Relaxed structures: Fm-3m Al(111) on P-3m1 SrZn2P2(0001)

9 cells of Al(111) on 4 of SrZn2P2(0001), with [01-1] along [11-20]; the film is strained by −3.6% and −3.6% in the plane and +2.9% along its normal. The learned potential PET-MAD placed the film on the substrate, for up to three pairs of terminations. DFT then relaxed up to 6 Å on each side of the interface, with the rest of the substrate held and the rest of the film rigid, and the same atoms of each slab alone.

The interface (Al54P32Sr16Zn32), relaxed in r2SCAN+rVV10:
134
Lattice="8.1361 0 0 -4.0681 7.0461 0 0 0 53.76" pbc="T T F"
Zn 2.032 1.176 6.654
Zn 6.1 1.176 6.654
Zn -0.002 4.699 6.654
Zn 4.066 4.699 6.654
P -0.003 2.349 7.001
P 4.065 2.349 7.001
P -2.037 5.872 7.001
P 2.031 5.872 7.001
Sr 4.066 0.001 9.067
Sr 8.134 0.001 9.067
Sr 2.032 3.524 9.067
Sr 6.1 3.524 9.067
P 2.033 1.174 11.002
P 6.101 1.174 11.002
P -0.001 4.697 11.002
P 4.067 4.697 11.002
Zn 0 2.349 11.666
Zn 4.068 2.349 11.666
Zn -2.034 5.872 11.666
Zn 2.034 5.872 11.666
Zn 2.034 1.174 13.509
Zn 6.102 1.174 13.509
Zn 0 4.697 13.509
Zn 4.068 4.697 13.509
P 0 2.349 14.176
P 4.068 2.349 14.176
P -2.034 5.872 14.176
P 2.034 5.872 14.176
Sr 0 0 16.127
Sr 4.068 0 16.127
Sr -2.034 3.523 16.127
Sr 2.034 3.523 16.127
P 2.034 1.174 18.078
P 6.102 1.174 18.078
P 0 4.697 18.078
P 4.068 4.697 18.078
Zn 0 2.349 18.745
Zn 4.068 2.349 18.745
Zn -2.034 5.872 18.745
Zn 2.034 5.872 18.745
Zn 2.034 1.174 20.588
Zn 6.102 1.174 20.588
Zn 0 4.697 20.588
Zn 4.068 4.697 20.588
P 0 2.349 21.255
P 4.068 2.349 21.255
P -2.034 5.872 21.255
P 2.034 5.872 21.255
Sr 0 0 23.206
Sr 4.068 0 23.206
Sr -2.034 3.523 23.206
Sr 2.034 3.523 23.206
P 2.034 1.174 25.157
P 6.102 1.174 25.157
P 0 4.697 25.157
P 4.068 4.697 25.157
Zn 0 2.349 25.824
Zn 4.068 2.349 25.824
Zn -2.034 5.872 25.824
Zn 2.034 5.872 25.824
Zn 2.034 1.174 27.667
Zn 6.102 1.174 27.667
Zn 0 4.697 27.667
Zn 4.068 4.697 27.667
P -0.003 2.344 28.331
P 4.064 2.344 28.329
P -2.037 5.868 28.329
P 2.03 5.867 28.329
Sr 2.007 3.515 30.272
Sr 6.082 3.512 30.269
Sr -0.02 7.04 30.267
Sr 4.042 7.041 30.272
P 4.032 4.68 32.158
P 1.999 1.159 32.272
P 6.059 1.154 32.29
P -0.036 4.693 32.28
Zn -2.14 5.824 32.84
Zn 4.031 2.399 32.856
Zn 2.054 5.826 32.861
Zn -0.053 2.337 33.012
Al 2.487 0.791 34.772
Al 5.285 0.759 34.793
Al -0.155 5.417 34.768
Al 3.874 3.085 35.43
Al 2.516 5.448 35.445
Al -2.878 5.464 35.403
Al -0.178 0.744 35.479
Al -1.53 3.096 35.476
Al 1.171 3.096 35.484
Al 3.91 1.474 37.701
Al -1.499 6.197 37.699
Al 1.181 6.198 37.741
Al 1.214 1.481 37.787
Al 6.62 1.488 37.809
Al -0.156 3.841 37.814
Al 2.555 3.836 37.828
Al 5.281 3.833 37.83
Al 3.919 6.197 37.818
Al -0.092 2.237 40.127
Al 2.62 2.237 40.127
Al 5.332 2.237 40.127
Al -1.448 4.586 40.127
Al 1.264 4.586 40.127
Al 3.976 4.586 40.127
Al -2.804 6.935 40.127
Al -0.092 6.935 40.127
Al 2.62 6.935 40.127
Al -0.092 0.671 42.49
Al 2.62 0.671 42.49
Al 5.332 0.671 42.49
Al -1.448 3.02 42.49
Al 1.264 3.02 42.49
Al 3.976 3.02 42.49
Al -2.804 5.369 42.49
Al -0.092 5.369 42.49
Al 2.62 5.369 42.49
Al 1.269 1.453 44.848
Al 3.981 1.453 44.848
Al 6.693 1.453 44.848
Al -0.087 3.801 44.848
Al 2.625 3.801 44.848
Al 5.337 3.801 44.848
Al -1.443 6.15 44.848
Al 1.269 6.15 44.848
Al 3.981 6.15 44.848
Al -0.09 2.238 47.208
Al 2.622 2.238 47.208
Al 5.334 2.238 47.208
Al -1.446 4.586 47.208
Al 1.266 4.586 47.208
Al 3.978 4.586 47.208
Al -2.803 6.935 47.208
Al -0.09 6.935 47.208
Al 2.622 6.935 47.208

The strained slab of Fm-3m Al(111) alone (Al54), relaxed in r2SCAN+rVV10:
54
Lattice="8.1361 0 0 -4.0681 7.0461 0 0 0 25.6" pbc="T T F"
Al -0.354 0.771 6.82
Al 2.358 0.771 6.82
Al 5.07 0.771 6.82
Al -1.71 3.12 6.82
Al 1.002 3.12 6.82
Al 3.714 3.12 6.82
Al -3.067 5.469 6.82
Al -0.354 5.469 6.82
Al 2.358 5.469 6.82
Al 1.062 1.521 9.27
Al 3.774 1.521 9.27
Al 6.486 1.521 9.27
Al -0.294 3.87 9.27
Al 2.418 3.87 9.27
Al 5.13 3.87 9.27
Al -1.65 6.219 9.27
Al 1.062 6.219 9.27
Al 3.774 6.219 9.27
Al -0.237 2.273 11.626
Al 2.475 2.273 11.626
Al 5.187 2.273 11.626
Al -1.593 4.621 11.626
Al 1.119 4.621 11.626
Al 3.831 4.621 11.626
Al -2.949 6.97 11.626
Al -0.237 6.97 11.626
Al 2.475 6.97 11.626
Al -0.237 0.707 13.989
Al 2.475 0.707 13.989
Al 5.187 0.707 13.989
Al -1.593 3.055 13.989
Al 1.119 3.055 13.989
Al 3.831 3.055 13.989
Al -2.949 5.404 13.989
Al -0.237 5.404 13.989
Al 2.475 5.404 13.989
Al 1.124 1.488 16.347
Al 3.836 1.488 16.347
Al 6.548 1.488 16.347
Al -0.232 3.837 16.347
Al 2.48 3.837 16.347
Al 5.192 3.837 16.347
Al -1.588 6.185 16.347
Al 1.124 6.185 16.347
Al 3.836 6.185 16.347
Al -0.235 2.273 18.706
Al 2.477 2.273 18.706
Al 5.189 2.273 18.706
Al -1.592 4.622 18.706
Al 1.121 4.622 18.706
Al 3.833 4.622 18.706
Al -2.948 6.97 18.706
Al -0.235 6.97 18.706
Al 2.476 6.97 18.706
